Relaxed structures: P-3m1 Ge2Sb2Te5(0001) on P21/c TaON(100)

5 cells of Ge2Sb2Te5(0001) on 3 of TaON(100), with [1-100] along [011]; the film is strained by +2.5% and −2.3% in the plane and +0.1% along its normal. The learned potential PET-MAD placed the film on the substrate, for up to three pairs of terminations. DFT then relaxed up to 6 Å on each side of the interface, with the rest of the substrate held and the rest of the film rigid, and the same atoms of each slab alone.

The interface (20 Ge, 48 N, 48 O, 20 Sb, 48 Ta and 50 Te atoms), relaxed in r2SCAN+rVV10:
234
Lattice="5.0313 5.1739 0 -10.0627 5.1739 0 0 0 67.2" pbc="T T F"
O -3.683 2.797 7.06
O 1.349 2.797 7.06
O -8.894 5.383 7.06
O -3.862 5.383 7.06
O 1.169 5.383 7.06
O -3.683 7.971 7.06
Ta -4.674 3.987 8.205
Ta 0.358 3.987 8.205
Ta -7.905 6.575 8.202
Ta -2.874 6.575 8.202
Ta 2.158 6.575 8.202
Ta -4.674 9.161 8.205
N -1.252 2.757 8.795
N -6.296 5.346 8.793
N -1.265 5.346 8.793
N 3.767 5.346 8.793
N -6.283 7.931 8.795
N -1.252 7.931 8.795
N -3.812 2.645 9.548
N 1.22 2.645 9.548
N -8.768 5.233 9.547
N -3.737 5.233 9.547
N 1.295 5.233 9.547
N -3.812 7.819 9.548
Ta -0.277 1.399 10.162
Ta -7.27 3.986 10.16
Ta -2.238 3.986 10.16
Ta 2.793 3.986 10.16
Ta -5.309 6.573 10.162
Ta -0.277 6.573 10.162
O -1.636 2.288 11.288
O -5.911 4.876 11.287
O -0.88 4.875 11.287
O 4.152 4.875 11.287
O -6.667 7.462 11.288
O -1.636 7.462 11.288
O 0.857 1.373 11.941
O -3.372 3.96 11.939
O 1.659 3.96 11.939
O -4.174 6.547 11.941
O 0.858 6.547 11.941
O -3.372 9.134 11.939
Ta -2.74 2.242 13.044
Ta -4.807 4.829 13.044
Ta 0.225 4.829 13.044
Ta -7.772 7.416 13.044
Ta -2.74 7.416 13.044
Ta -4.807 10.003 13.044
N -1.29 0.995 13.776
N -6.257 3.582 13.776
N -1.226 3.582 13.776
N -6.321 6.169 13.776
N -1.29 6.169 13.776
N -6.257 8.756 13.776
N -3.805 3.473 14.335
N 1.226 3.473 14.335
N -8.773 6.06 14.335
N -3.742 6.06 14.335
N 1.29 6.06 14.335
N -3.805 8.647 14.335
Ta -0.225 2.226 15.066
Ta -7.322 4.813 15.066
Ta -2.291 4.813 15.066
Ta 2.74 4.813 15.066
Ta -5.256 7.4 15.066
Ta -0.225 7.4 15.066
O -0.864 0.496 16.19
O -1.652 3.083 16.19
O -5.895 5.67 16.19
O -0.864 5.67 16.19
O -6.683 8.257 16.19
O -1.652 8.257 16.19
O -4.168 2.208 16.808
O 0.864 2.208 16.808
O -8.411 4.795 16.808
O -3.379 4.795 16.808
O 1.652 4.795 16.808
O -4.168 7.382 16.808
Ta 0.225 0.478 17.932
Ta -2.74 3.065 17.932
Ta 2.291 3.065 17.932
Ta -4.807 5.652 17.932
Ta 0.225 5.652 17.932
Ta -2.74 8.239 17.932
N -1.29 1.818 18.663
N -6.257 4.405 18.663
N -1.226 4.405 18.663
N 3.805 4.405 18.663
N -6.321 6.992 18.663
N -1.29 6.992 18.663
N 1.29 1.709 19.223
N -3.805 4.296 19.223
N 1.226 4.296 19.223
N -3.742 6.883 19.223
N 1.29 6.883 19.223
N -3.805 9.47 19.223
Ta -5.256 3.049 19.954
Ta -0.225 3.049 19.954
Ta -7.322 5.636 19.954
Ta -2.291 5.636 19.954
Ta 2.74 5.636 19.954
Ta -5.256 8.223 19.954
O -0.857 1.324 21.07
O -6.695 3.908 21.064
O -1.659 3.908 21.067
O 3.373 3.909 21.069
O -5.885 6.497 21.067
O -0.851 6.492 21.066
O -4.152 3.022 21.706
O 0.878 3.022 21.709
O -8.425 5.608 21.71
O -3.387 5.611 21.712
O 1.642 5.606 21.709
O -4.154 8.195 21.712
Ta 0.264 1.309 22.832
Ta -2.772 3.892 22.828
Ta 2.25 3.893 22.832
Ta -4.763 6.484 22.83
Ta 0.268 6.479 22.825
Ta -2.784 9.069 22.83
N -6.259 5.24 23.432
N -1.292 7.822 23.429
N -1.276 2.657 23.455
N -1.224 5.235 23.455
N 3.803 5.238 23.451
N -6.31 7.828 23.453
N 1.292 2.549 24.193
N -3.738 2.55 24.18
N -8.837 5.137 24.198
N -3.795 5.137 24.195
N 1.23 5.137 24.194
N -3.744 7.723 24.21
Ta -2.162 1.337 24.791
Ta -5.376 3.922 24.768
Ta -0.345 3.923 24.815
Ta -7.198 6.505 24.784
Ta -2.154 6.504 24.783
Ta -5.392 9.097 24.805
O -1.074 2.421 25.927
O -6.467 5.001 25.905
O -1.428 5.025 25.937
O 3.571 5.019 25.92
O -6.162 7.614 25.935
O -1.024 7.593 25.883
Te 1.294 4.087 28.5
Te -9.673 5.08 28.548
Te -2.823 3.099 28.585
Te -5.692 6.124 28.686
Te -1.815 7.175 28.712
Sb -0.396 2.356 30.221
Sb -7.456 4.391 30.331
Sb 0.612 6.474 30.295
Sb -6.417 8.523 30.261
Sb -3.44 5.426 30.401
Te -1.049 4.625 32.326
Te 2.951 5.731 32.306
Te -8.143 6.791 32.299
Te -4.133 7.793 32.336
Te -5.109 3.582 32.36
Ge -2.785 2.889 33.992
Ge 1.24 3.924 33.992
Ge -5.804 5.994 33.992
Ge -1.779 7.029 33.992
Ge -4.798 10.133 33.992
Te -0.43 2.193 35.712
Te -7.474 4.262 35.712
Te -3.449 5.297 35.712
Te 0.576 6.332 35.712
Te -6.468 8.401 35.712
Ge -5.137 3.575 37.438
Ge -1.112 4.61 37.438
Ge 2.913 5.645 37.438
Ge -8.156 6.679 37.438
Ge -4.131 7.714 37.438
Te -2.786 2.864 39.094
Te 1.239 3.899 39.094
Te -5.804 5.969 39.094
Te -1.78 7.003 39.094
Te -4.798 10.108 39.094
Sb -0.439 2.161 41.125
Sb -7.483 4.231 41.125
Sb -3.458 5.266 41.125
Sb 0.567 6.301 41.125
Sb -6.476 8.37 41.125
Te -5.135 3.518 42.823
Te -1.11 4.553 42.823
Te 2.915 5.587 42.823
Te -8.154 6.622 42.823
Te -4.129 7.657 42.823
Te -2.771 2.937 45.951
Te 1.254 3.971 45.951
Te -5.79 6.041 45.951
Te -1.765 7.076 45.951
Te -4.784 10.18 45.951
Sb -0.434 2.23 47.653
Sb -7.478 4.3 47.653
Sb -3.453 5.335 47.653
Sb 0.572 6.369 47.653
Sb -6.472 8.439 47.653
Te -5.123 3.591 49.686
Te -1.098 4.626 49.686
Te 2.927 5.661 49.686
Te -8.142 6.696 49.686
Te -4.117 7.73 49.686
Ge -2.785 2.889 51.347
Ge 1.24 3.924 51.347
Ge -5.804 5.994 51.347
Ge -1.779 7.029 51.347
Ge -4.798 10.133 51.347
Te -0.43 2.193 53.067
Te -7.474 4.262 53.067
Te -3.449 5.297 53.067
Te 0.576 6.332 53.067
Te -6.468 8.401 53.067
Ge -5.137 3.575 54.793
Ge -1.112 4.61 54.793
Ge 2.913 5.645 54.793
Ge -8.156 6.679 54.793
Ge -4.131 7.714 54.793
Te -2.789 2.83 56.447
Te 1.236 3.865 56.447
Te -5.808 5.934 56.447
Te -1.783 6.969 56.447
Te -4.801 10.073 56.447
Sb -0.441 2.095 58.461
Sb -7.485 4.165 58.461
Sb -3.46 5.199 58.461
Sb 0.565 6.234 58.461
Sb -6.479 8.304 58.461
Te -5.142 3.428 60.159
Te -1.117 4.463 60.159
Te 2.908 5.498 60.159
Te -8.161 6.533 60.159
Te -4.136 7.567 60.159

The strained slab of P-3m1 Ge2Sb2Te5(0001) alone (20 Ge, 20 Sb and 50 Te atoms), relaxed in r2SCAN+rVV10:
90
Lattice="5.0313 5.1739 0 -10.0627 5.1739 0 0 0 44.8" pbc="T T F"
Te -2.716 3.061 6.629
Te 1.309 4.096 6.629
Te -9.76 5.13 6.629
Te -5.735 6.165 6.629
Te -1.71 7.2 6.629
Sb -0.381 2.338 8.331
Sb -7.425 4.408 8.331
Sb -3.399 5.442 8.331
Sb 0.626 6.477 8.331
Sb -6.418 8.547 8.331
Te -5.075 3.669 10.347
Te -1.05 4.704 10.347
Te 2.975 5.739 10.347
Te -8.094 6.774 10.347
Te -4.069 7.809 10.347
Ge -2.744 2.924 12.004
Ge 1.281 3.958 12.004
Ge -5.763 6.028 12.004
Ge -1.738 7.063 12.004
Ge -4.757 10.167 12.004
Te -0.389 2.227 13.724
Te -7.433 4.296 13.724
Te -3.408 5.331 13.724
Te 0.617 6.366 13.724
Te -6.427 8.435 13.724
Ge -5.096 3.609 15.45
Ge -1.071 4.644 15.45
Ge 2.954 5.679 15.45
Ge -8.115 6.713 15.45
Ge -4.09 7.748 15.45
Te -2.745 2.898 17.107
Te 1.28 3.933 17.107
Te -5.763 6.003 17.107
Te -1.738 7.038 17.107
Te -4.757 10.142 17.107
Sb -0.398 2.196 19.137
Sb -7.442 4.265 19.137
Sb -3.417 5.3 19.137
Sb 0.608 6.335 19.137
Sb -6.435 8.404 19.137
Te -5.094 3.552 20.835
Te -1.069 4.587 20.835
Te 2.956 5.622 20.835
Te -8.113 6.656 20.835
Te -4.088 7.691 20.835
Te -2.73 2.971 23.963
Te 1.295 4.006 23.963
Te -9.774 5.04 23.963
Te -5.749 6.075 23.963
Te -1.724 7.11 23.963
Sb -0.393 2.264 25.665
Sb -7.437 4.334 25.665
Sb -3.412 5.369 25.665
Sb 0.613 6.403 25.665
Sb -6.431 8.473 25.665
Te -5.082 3.625 27.698
Te -1.057 4.66 27.698
Te 2.968 5.695 27.698
Te -8.101 6.73 27.698
Te -4.076 7.764 27.698
Ge -2.744 2.924 29.359
Ge 1.281 3.958 29.359
Ge -5.763 6.028 29.359
Ge -1.738 7.063 29.359
Ge -4.757 10.167 29.359
Te -0.389 2.227 31.079
Te -7.433 4.296 31.079
Te -3.408 5.331 31.079
Te 0.617 6.366 31.079
Te -6.427 8.435 31.079
Ge -5.096 3.609 32.806
Ge -1.071 4.644 32.806
Ge 2.954 5.679 32.806
Ge -8.115 6.713 32.806
Ge -4.09 7.748 32.806
Te -2.748 2.864 34.459
Te 1.277 3.899 34.459
Te -5.767 5.969 34.459
Te -1.742 7.003 34.459
Te -4.76 10.108 34.459
Sb -0.4 2.129 36.473
Sb -7.444 4.199 36.473
Sb -3.419 5.234 36.473
Sb 0.606 6.268 36.473
Sb -6.438 8.338 36.473
Te -5.101 3.462 38.171
Te -1.076 4.497 38.171
Te 2.949 5.532 38.171
Te -8.12 6.567 38.171
Te -4.095 7.602 38.171
